Relaxed structures from a DFT study of Os on Ir's site at the intrinsic stacking fault on (111) in Ir (Fm-3m)

They can include metastable forms and reference structures, such as a clean host or a free molecule. Learned potentials proposed many of the starting structures, and made any amorphous part.

A guest at one site (Ir131Os), relaxed in r2SCAN:
132
Lattice="8.1569 -4.7094 0 0 9.4187 0 0 0 24.4309" pbc="T T T"
Ir 5.438 -3.14 2.215
Ir 1.359 -0.784 2.216
Ir 4.08 -0.786 2.218
Ir 6.798 -0.785 2.215
Ir 0 1.57 2.216
Ir 2.719 1.57 2.216
Ir 5.438 1.57 2.215
Ir 1.359 3.926 2.218
Ir 4.078 3.924 2.215
Ir 6.796 3.924 2.218
Ir 0 6.279 2.215
Ir 2.719 6.279 2.215
Ir 6.798 -3.924 4.437
Ir 2.718 -1.569 4.437
Ir 5.437 -1.569 4.434
Ir 1.359 0.785 4.438
Ir 4.078 0.785 4.437
Ir 6.797 0.785 4.436
Ir 0 3.139 4.437
Ir 2.719 3.139 4.437
Ir 5.439 3.14 4.434
Ir 1.359 5.493 4.434
Ir 4.078 5.494 4.436
Ir 0.001 7.85 4.437
Ir 4.078 -2.354 6.662
Ir 6.793 -2.352 6.652
Ir 0.001 0 6.664
Ir 2.718 0 6.664
Ir 5.437 0 6.662
Ir 1.359 2.354 6.664
Ir 4.083 2.357 6.652
Ir 6.798 2.355 6.662
Ir 0 4.709 6.662
Ir 2.719 4.709 6.662
Ir 5.439 4.71 6.662
Ir 1.359 7.059 6.652
Ir 5.439 -3.139 8.875
Ir 1.359 -0.772 8.895
Ir 4.083 -0.787 8.874
Ir 6.798 -0.786 8.875
Ir 0.011 1.563 8.895
Ir 2.708 1.563 8.895
Ir 5.436 1.57 8.875
Ir 1.359 3.929 8.874
Ir 4.078 3.923 8.875
Ir 6.793 3.922 8.874
Ir 0.001 6.28 8.875
Ir 2.718 6.28 8.875
Ir 6.807 -3.925 11.088
Ir 2.714 -1.561 11.088
Ir 5.439 -1.57 11.087
Os 1.359 0.785 11.097
Ir 4.069 0.785 11.088
Ir 6.797 0.785 11.089
Ir 0.005 3.131 11.088
Ir 2.714 3.131 11.088
Ir 5.437 3.139 11.087
Ir 1.359 5.495 11.087
Ir 4.078 5.494 11.089
Ir 0.005 7.858 11.088
Ir 5.438 -3.14 13.332
Ir 1.359 -0.783 13.313
Ir 4.083 -0.788 13.337
Ir 6.798 -0.785 13.332
Ir 0.002 1.569 13.313
Ir 2.717 1.569 13.313
Ir 5.438 1.569 13.332
Ir 1.359 3.93 13.337
Ir 4.078 3.925 13.332
Ir 6.793 3.922 13.337
Ir 0 6.279 13.332
Ir 2.719 6.279 13.332
Ir 6.799 -3.926 15.544
Ir 2.72 -1.568 15.544
Ir 5.44 -1.571 15.547
Ir 1.359 0.785 15.547
Ir 4.077 0.783 15.544
Ir 6.797 0.785 15.546
Ir 0.002 3.139 15.544
Ir 2.717 3.139 15.544
Ir 5.436 3.138 15.547
Ir 1.359 5.497 15.547
Ir 4.078 5.494 15.546
Ir -0.001 7.851 15.544
Ir 4.079 -2.355 17.762
Ir 6.798 -2.355 17.76
Ir 0 0 17.76
Ir 2.719 0 17.76
Ir 5.438 0 17.762
Ir 1.359 2.355 17.76
Ir 4.078 2.354 17.76
Ir 6.797 2.354 17.762
Ir 0 4.71 17.762
Ir 2.719 4.71 17.762
Ir 5.437 4.709 17.762
Ir 1.359 7.065 17.76
Ir 5.437 -3.139 19.985
Ir 1.359 -0.785 19.985
Ir 4.078 -0.785 19.986
Ir 6.797 -0.785 19.985
Ir 0 1.57 19.985
Ir 2.719 1.57 19.985
Ir 5.438 1.57 19.985
Ir 1.359 3.924 19.986
Ir 4.079 3.925 19.985
Ir 6.798 3.925 19.986
Ir 0 6.278 19.985
Ir 2.719 6.278 19.985
Ir 6.798 -3.924 22.206
Ir 2.719 -1.57 22.206
Ir 5.438 -1.57 22.206
Ir 1.359 0.785 22.204
Ir 4.078 0.785 22.206
Ir 6.797 0.785 22.206
Ir 0 3.139 22.206
Ir 2.719 3.139 22.206
Ir 5.438 3.139 22.206
Ir 1.359 5.494 22.206
Ir 4.078 5.494 22.206
Ir 0 7.849 22.206
Ir 4.078 -2.355 24.426
Ir 6.798 -2.355 24.426
Ir 0 0 24.427
Ir 2.719 0 24.427
Ir 5.438 0 24.426
Ir 1.359 2.354 24.427
Ir 4.078 2.355 24.426
Ir 6.797 2.355 24.426
Ir 0 4.709 24.426
Ir 2.719 4.709 24.426
Ir 5.438 4.709 24.426
Ir 1.359 7.064 24.426

A guest at one site (Ir131Os), relaxed in r2SCAN:
132
Lattice="8.1569 -4.7094 0 0 9.4187 0 0 0 24.4309" pbc="T T T"
Ir 5.438 -3.14 2.216
Ir 1.36 -0.785 2.216
Ir 4.078 -0.785 2.216
Ir 6.797 -0.785 2.214
Ir 0 1.57 2.216
Ir 2.719 1.57 2.217
Ir 5.437 1.57 2.216
Ir 1.36 3.924 2.216
Ir 4.078 3.924 2.216
Ir 6.798 3.925 2.214
Ir 0 6.279 2.216
Ir 2.719 6.279 2.214
Ir 6.798 -3.924 4.436
Ir 5.437 -1.569 4.436
Ir 8.153 -1.568 4.428
Ir 1.361 0.786 4.439
Ir 4.077 0.786 4.439
Ir 6.797 0.785 4.436
Ir 2.719 3.138 4.439
Ir 5.441 3.142 4.428
Ir 1.36 5.493 4.436
Ir 4.078 5.493 4.436
Ir 0.001 7.849 4.436
Ir 2.719 7.845 4.428
Ir 4.078 -2.355 6.661
Ir 6.798 -2.355 6.661
Ir 2.719 0.009 6.671
Ir 5.442 -0.002 6.658
Ir 1.367 2.35 6.671
Ir 4.071 2.35 6.671
Ir 6.797 2.355 6.661
Ir 0 4.709 6.661
Ir 2.719 4.714 6.658
Ir 5.438 4.709 6.661
Ir 8.153 4.707 6.658
Ir 1.36 7.064 6.661
Ir 5.438 -3.14 8.875
Ir 1.368 -0.771 8.875
Ir 4.07 -0.771 8.875
Ir 6.798 -0.785 8.873
Ir 0.016 1.57 8.875
Os 2.719 1.57 8.887
Ir 5.422 1.57 8.875
Ir 1.367 3.91 8.875
Ir 4.071 3.91 8.875
Ir 6.797 3.924 8.873
Ir 0 6.279 8.875
Ir 2.719 6.279 8.873
Ir 6.797 -3.925 11.085
Ir 5.438 -1.57 11.085
Ir 8.154 -1.568 11.092
Ir 1.359 0.785 11.076
Ir 4.079 0.785 11.076
Ir 6.798 0.785 11.085
Ir 2.719 3.14 11.076
Ir 5.441 3.141 11.092
Ir 1.36 5.495 11.085
Ir 4.078 5.495 11.085
Ir 0 7.849 11.085
Ir 2.719 7.845 11.092
Ir 5.438 -3.14 13.332
Ir 1.36 -0.786 13.333
Ir 4.078 -0.786 13.333
Ir 6.797 -0.785 13.333
Ir -0.001 1.571 13.333
Ir 2.719 1.57 13.331
Ir 5.438 1.571 13.333
Ir 1.359 3.925 13.333
Ir 4.079 3.925 13.333
Ir 6.798 3.925 13.333
Ir 0 6.279 13.332
Ir 2.719 6.278 13.333
Ir 6.798 -3.924 15.546
Ir 2.719 -1.569 15.549
Ir 5.437 -1.569 15.546
Ir 1.36 0.785 15.545
Ir 4.078 0.785 15.545
Ir 6.797 0.785 15.546
Ir 0 3.139 15.549
Ir 2.719 3.139 15.545
Ir 5.438 3.139 15.549
Ir 1.36 5.494 15.546
Ir 4.078 5.494 15.546
Ir 0 7.849 15.546
Ir 4.079 -2.355 17.762
Ir 6.797 -2.355 17.762
Ir 0 0 17.761
Ir 2.719 0 17.762
Ir 5.438 0 17.761
Ir 1.36 2.355 17.762
Ir 4.078 2.355 17.762
Ir 6.798 2.355 17.762
Ir 0 4.71 17.762
Ir 2.719 4.709 17.761
Ir 5.438 4.71 17.762
Ir 1.359 7.064 17.762
Ir 5.438 -3.14 19.986
Ir 1.359 -0.785 19.987
Ir 4.078 -0.785 19.987
Ir 6.797 -0.785 19.986
Ir 0 1.57 19.987
Ir 2.719 1.57 19.985
Ir 5.438 1.57 19.987
Ir 1.36 3.924 19.987
Ir 4.078 3.924 19.987
Ir 6.797 3.924 19.986
Ir 0 6.279 19.986
Ir 2.719 6.279 19.986
Ir 6.797 -3.924 22.206
Ir 2.719 -1.57 22.206
Ir 5.438 -1.57 22.206
Ir 1.36 0.785 22.206
Ir 4.078 0.785 22.206
Ir 6.797 0.785 22.206
Ir 0 3.139 22.206
Ir 2.719 3.139 22.206
Ir 5.438 3.139 22.206
Ir 1.359 5.494 22.206
Ir 4.078 5.494 22.206
Ir 0 7.849 22.206
Ir 4.079 -2.355 24.425
Ir 6.797 -2.355 24.425
Ir 2.719 0 24.426
Ir 5.439 -0.001 24.428
Ir 1.36 2.354 24.426
Ir 4.078 2.354 24.426
Ir 6.797 2.355 24.425
Ir 0 4.709 24.425
Ir 2.719 4.71 24.428
Ir 5.438 4.709 24.425
Ir 8.156 4.709 24.428
Ir 1.359 7.064 24.425

A guest at one site (Ir131Os), relaxed in r2SCAN:
132
Lattice="8.1569 -4.7094 0 0 9.4187 0 0 0 24.4309" pbc="T T T"
Ir 5.434 -3.138 2.209
Ir 1.358 -0.784 2.218
Ir 4.078 -0.785 2.216
Ir 6.798 -0.786 2.216
Ir 0 1.568 2.218
Ir 2.722 1.572 2.209
Ir 5.438 1.57 2.216
Ir 1.359 3.924 2.216
Ir 4.079 3.925 2.216
Ir 6.799 3.925 2.218
Ir 0 6.275 2.209
Ir 2.718 6.28 2.216
Ir 6.805 -3.929 4.447
Ir 2.722 -1.572 4.433
Ir 5.438 -1.571 4.436
Ir 1.352 0.781 4.447
Ir 4.078 0.785 4.436
Ir 6.798 0.785 4.436
Ir 0 3.144 4.433
Ir 2.719 3.139 4.436
Ir 5.434 3.138 4.433
Ir 1.359 5.495 4.436
Ir 4.079 5.495 4.436
Ir 0 7.858 4.447
Ir 4.078 -2.355 6.659
Ir 6.804 -2.367 6.659
Os 0 0 6.659
Ir 2.705 0 6.659
Ir 5.438 0 6.659
Ir 1.353 2.342 6.659
Ir 4.079 2.355 6.659
Ir 6.805 2.367 6.659
Ir 0 4.709 6.659
Ir 2.719 4.709 6.659
Ir 5.452 4.71 6.659
Ir 1.352 7.076 6.659
Ir 5.435 -3.138 8.875
Ir 1.351 -0.78 8.861
Ir 4.077 -0.785 8.873
Ir 6.798 -0.786 8.873
Ir 0 1.56 8.861
Ir 2.722 1.572 8.875
Ir 5.439 1.571 8.873
Ir 1.359 3.923 8.873
Ir 4.08 3.925 8.873
Ir 6.806 3.93 8.861
Ir 0 6.275 8.875
Ir 2.718 6.28 8.873
Ir 6.799 -3.926 11.083
Ir 2.723 -1.572 11.095
Ir 5.438 -1.57 11.087
Ir 1.358 0.784 11.083
Ir 4.078 0.785 11.087
Ir 6.797 0.786 11.087
Ir 0 3.144 11.095
Ir 2.718 3.139 11.087
Ir 5.434 3.137 11.095
Ir 1.359 5.495 11.087
Ir 4.079 5.494 11.087
Ir 0 7.851 11.083
Ir 5.438 -3.139 13.333
Ir 1.359 -0.785 13.331
Ir 4.079 -0.785 13.335
Ir 6.797 -0.785 13.335
Ir 0 1.57 13.331
Ir 2.719 1.57 13.333
Ir 5.438 1.569 13.335
Ir 1.36 3.925 13.335
Ir 4.078 3.925 13.335
Ir 6.797 3.924 13.331
Ir 0 6.279 13.333
Ir 2.719 6.279 13.335
Ir 6.798 -3.925 15.546
Ir 2.719 -1.57 15.547
Ir 5.438 -1.57 15.547
Ir 1.359 0.785 15.546
Ir 4.078 0.785 15.547
Ir 6.798 0.785 15.547
Ir 0 3.139 15.547
Ir 2.719 3.139 15.547
Ir 5.438 3.14 15.547
Ir 1.359 5.494 15.547
Ir 4.078 5.495 15.547
Ir 0 7.85 15.546
Ir 4.079 -2.355 17.762
Ir 6.798 -2.355 17.763
Ir 0 0 17.761
Ir 2.718 0 17.763
Ir 5.438 0 17.762
Ir 1.359 2.354 17.763
Ir 4.078 2.355 17.762
Ir 6.798 2.355 17.763
Ir 0 4.709 17.762
Ir 2.719 4.709 17.762
Ir 5.438 4.709 17.763
Ir 1.359 7.064 17.763
Ir 5.438 -3.139 19.986
Ir 1.359 -0.785 19.987
Ir 4.079 -0.785 19.986
Ir 6.797 -0.785 19.986
Ir 0 1.57 19.987
Ir 2.719 1.57 19.986
Ir 5.438 1.57 19.986
Ir 1.359 3.925 19.986
Ir 4.078 3.924 19.986
Ir 6.798 3.925 19.987
Ir 0 6.279 19.986
Ir 2.719 6.279 19.986
Ir 6.798 -3.925 22.206
Ir 2.72 -1.57 22.208
Ir 5.438 -1.57 22.205
Ir 1.359 0.785 22.206
Ir 4.079 0.785 22.205
Ir 6.797 0.785 22.205
Ir 0 3.141 22.208
Ir 2.719 3.14 22.205
Ir 5.437 3.139 22.208
Ir 1.359 5.494 22.205
Ir 4.078 5.494 22.205
Ir 0 7.849 22.206
Ir 4.078 -2.354 24.425
Ir 6.797 -2.355 24.426
Ir 0 0 24.428
Ir 2.719 0 24.426
Ir 5.438 0 24.427
Ir 1.359 2.354 24.426
Ir 4.079 2.355 24.425
Ir 6.798 2.355 24.426
Ir 0 4.708 24.425
Ir 2.719 4.709 24.427
Ir 5.438 4.71 24.426
Ir 1.359 7.064 24.426

A guest at one site (Ir131Os), relaxed in r2SCAN:
132
Lattice="8.1569 -4.7094 0 0 9.4187 0 0 0 24.4309" pbc="T T T"
Ir 2.719 0.008 0.008
Ir 1.367 2.351 0.008
Ir 4.071 2.351 0.008
Ir 5.438 -3.14 2.215
Ir 1.367 -0.772 2.215
Ir 4.071 -0.772 2.215
Ir 6.797 -0.785 2.215
Ir 0.015 1.57 2.215
Os 2.719 1.57 2.215
Ir 5.423 1.57 2.215
Ir 1.367 3.912 2.215
Ir 4.071 3.912 2.215
Ir 6.797 3.924 2.215
Ir 0 6.279 2.215
Ir 2.719 6.279 2.215
Ir 6.798 -3.925 4.434
Ir 5.438 -1.569 4.434
Ir 8.153 -1.568 4.436
Ir 1.367 0.789 4.422
Ir 4.071 0.789 4.422
Ir 6.797 0.784 4.434
Ir 2.719 3.131 4.422
Ir 5.441 3.142 4.436
Ir 1.36 5.494 4.434
Ir 4.078 5.494 4.434
Ir 0 7.85 4.434
Ir 2.719 7.845 4.436
Ir 4.078 -2.354 6.658
Ir 6.798 -2.355 6.658
Ir 2.719 0.001 6.656
Ir 5.442 -0.002 6.665
Ir 1.361 2.354 6.656
Ir 4.077 2.354 6.656
Ir 6.797 2.355 6.658
Ir 0 4.709 6.658
Ir 2.719 4.714 6.665
Ir 5.438 4.709 6.658
Ir 8.153 4.707 6.665
Ir 1.36 7.065 6.658
Ir 5.438 -3.14 8.873
Ir 1.36 -0.784 8.873
Ir 4.078 -0.784 8.873
Ir 6.799 -0.786 8.875
Ir 0 1.57 8.873
Ir 2.719 1.57 8.872
Ir 5.437 1.57 8.873
Ir 1.36 3.924 8.873
Ir 4.078 3.924 8.873
Ir 6.796 3.924 8.875
Ir 0 6.279 8.873
Ir 2.719 6.281 8.875
Ir 6.797 -3.925 11.088
Ir 5.438 -1.57 11.088
Ir 8.156 -1.569 11.086
Ir 1.36 0.785 11.087
Ir 4.078 0.785 11.087
Ir 6.797 0.785 11.088
Ir 2.719 3.139 11.087
Ir 5.439 3.14 11.086
Ir 1.36 5.494 11.088
Ir 4.078 5.494 11.088
Ir 0 7.849 11.088
Ir 2.719 7.848 11.086
Ir 5.438 -3.14 13.334
Ir 1.359 -0.785 13.333
Ir 4.078 -0.785 13.333
Ir 6.797 -0.785 13.334
Ir 0 1.57 13.333
Ir 2.719 1.57 13.332
Ir 5.438 1.57 13.333
Ir 1.36 3.924 13.333
Ir 4.078 3.924 13.333
Ir 6.798 3.925 13.334
Ir 0 6.279 13.334
Ir 2.719 6.279 13.334
Ir 6.797 -3.924 15.547
Ir 2.719 -1.57 15.547
Ir 5.438 -1.57 15.547
Ir 1.359 0.785 15.547
Ir 4.079 0.785 15.547
Ir 6.797 0.785 15.547
Ir 0 3.139 15.547
Ir 2.719 3.14 15.547
Ir 5.438 3.139 15.547
Ir 1.359 5.494 15.547
Ir 4.078 5.494 15.547
Ir 0 7.849 15.547
Ir 4.078 -2.355 17.761
Ir 6.797 -2.354 17.761
Ir 2.719 0 17.762
Ir 5.439 -0.001 17.764
Ir 1.36 2.354 17.762
Ir 4.078 2.354 17.762
Ir 6.797 2.355 17.761
Ir 0 4.709 17.761
Ir 2.719 4.711 17.764
Ir 5.438 4.709 17.761
Ir 8.156 4.709 17.764
Ir 1.36 7.064 17.761
Ir 5.438 -3.14 19.987
Ir 1.36 -0.785 19.987
Ir 4.078 -0.785 19.987
Ir 6.797 -0.784 19.985
Ir 0 1.57 19.987
Ir 2.719 1.57 19.988
Ir 5.438 1.57 19.987
Ir 1.359 3.924 19.987
Ir 4.078 3.924 19.987
Ir 6.798 3.925 19.985
Ir 0 6.279 19.987
Ir 2.719 6.278 19.985
Ir 6.798 -3.925 22.207
Ir 5.438 -1.569 22.207
Ir 8.153 -1.568 22.2
Ir 1.361 0.786 22.209
Ir 4.077 0.786 22.209
Ir 6.797 0.785 22.207
Ir 2.719 3.138 22.209
Ir 5.441 3.142 22.2
Ir 1.36 5.494 22.207
Ir 4.078 5.494 22.207
Ir 0 7.849 22.207
Ir 2.719 7.845 22.2
Ir 4.078 -2.354 24.427
Ir 6.798 -2.355 24.427
Ir 5.442 -0.002 24.425
Ir 6.797 2.355 24.427
Ir 0 4.709 24.427
Ir 2.719 4.714 24.425
Ir 5.438 4.709 24.427
Ir 8.153 4.707 24.425
Ir 1.36 7.065 24.427

A guest at one site (Ir131Os), relaxed in r2SCAN:
132
Lattice="8.1569 -4.7094 0 0 9.4187 0 0 0 24.4309" pbc="T T T"
Ir 5.434 -3.138 2.217
Ir 1.352 -0.781 2.202
Ir 4.078 -0.785 2.214
Ir 6.798 -0.785 2.214
Ir 0 1.561 2.202
Ir 2.722 1.572 2.217
Ir 5.438 1.571 2.214
Ir 1.359 3.924 2.214
Ir 4.079 3.924 2.214
Ir 6.805 3.929 2.202
Ir 0 6.275 2.217
Ir 2.719 6.28 2.214
Ir 6.799 -3.925 4.431
Ir 2.723 -1.572 4.441
Ir 5.438 -1.57 4.433
Ir 1.358 0.784 4.431
Ir 4.078 0.785 4.433
Ir 6.798 0.785 4.433
Ir 0 3.144 4.441
Ir 2.719 3.139 4.433
Ir 5.434 3.137 4.441
Ir 1.359 5.495 4.433
Ir 4.079 5.494 4.433
Ir 0 7.85 4.431
Ir 4.079 -2.355 6.66
Ir 6.798 -2.355 6.658
Ir 0 0 6.657
Ir 2.718 0 6.658
Ir 5.438 0 6.658
Ir 1.359 2.354 6.658
Ir 4.078 2.354 6.66
Ir 6.797 2.355 6.658
Ir 0 4.71 6.66
Ir 2.719 4.709 6.658
Ir 5.438 4.709 6.658
Ir 1.359 7.065 6.658
Ir 5.437 -3.139 8.872
Ir 1.359 -0.785 8.873
Ir 4.079 -0.785 8.875
Ir 6.797 -0.785 8.875
Ir 0 1.57 8.873
Ir 2.72 1.57 8.872
Ir 5.438 1.57 8.875
Ir 1.36 3.925 8.875
Ir 4.078 3.924 8.875
Ir 6.798 3.925 8.873
Ir 0 6.278 8.872
Ir 2.719 6.279 8.875
Ir 6.798 -3.925 11.087
Ir 2.719 -1.57 11.089
Ir 5.438 -1.57 11.088
Ir 1.359 0.785 11.087
Ir 4.078 0.785 11.088
Ir 6.798 0.785 11.088
Ir 0 3.139 11.089
Ir 2.719 3.139 11.088
Ir 5.438 3.14 11.089
Ir 1.359 5.494 11.088
Ir 4.079 5.495 11.088
Ir 0 7.849 11.087
Ir 5.438 -3.14 13.332
Ir 1.359 -0.785 13.334
Ir 4.078 -0.785 13.334
Ir 6.798 -0.785 13.334
Ir 0 1.569 13.334
Ir 2.719 1.57 13.332
Ir 5.438 1.57 13.334
Ir 1.359 3.924 13.334
Ir 4.079 3.924 13.334
Ir 6.798 3.925 13.334
Ir 0 6.28 13.332
Ir 2.719 6.279 13.334
Ir 6.798 -3.925 15.548
Ir 2.72 -1.57 15.549
Ir 5.438 -1.57 15.546
Ir 1.359 0.785 15.548
Ir 4.079 0.785 15.546
Ir 6.797 0.785 15.546
Ir 0 3.141 15.549
Ir 2.719 3.14 15.546
Ir 5.437 3.139 15.549
Ir 1.36 5.494 15.546
Ir 4.078 5.494 15.546
Ir 0 7.849 15.548
Ir 4.078 -2.354 17.761
Ir 6.797 -2.355 17.763
Ir 0 0 17.764
Ir 2.718 0 17.763
Ir 5.438 0 17.763
Ir 1.359 2.354 17.763
Ir 4.079 2.355 17.761
Ir 6.798 2.355 17.763
Ir 0 4.709 17.761
Ir 2.719 4.709 17.763
Ir 5.438 4.71 17.763
Ir 1.359 7.064 17.763
Ir 5.434 -3.137 19.98
Ir 1.358 -0.784 19.99
Ir 4.078 -0.785 19.988
Ir 6.798 -0.785 19.988
Ir 0 1.568 19.99
Ir 2.723 1.572 19.98
Ir 5.438 1.57 19.988
Ir 1.359 3.924 19.988
Ir 4.079 3.924 19.988
Ir 6.799 3.925 19.99
Ir 0 6.275 19.98
Ir 2.719 6.28 19.988
Ir 6.805 -3.929 22.219
Ir 2.722 -1.572 22.205
Ir 5.438 -1.571 22.207
Ir 1.352 0.781 22.219
Ir 4.078 0.785 22.207
Ir 6.798 0.785 22.207
Ir 0 3.144 22.205
Ir 2.719 3.139 22.207
Ir 5.434 3.138 22.205
Ir 1.359 5.495 22.207
Ir 4.079 5.495 22.207
Ir 0 7.857 22.219
Ir 4.078 -2.355 24.426
Ir 6.805 -2.367 24.426
Os 0 0 24.426
Ir 2.705 0 24.426
Ir 5.438 0 24.426
Ir 1.352 2.342 24.426
Ir 4.078 2.355 24.426
Ir 6.805 2.367 24.426
Ir 0 4.709 24.426
Ir 2.719 4.709 24.426
Ir 5.452 4.709 24.426
Ir 1.352 7.076 24.426
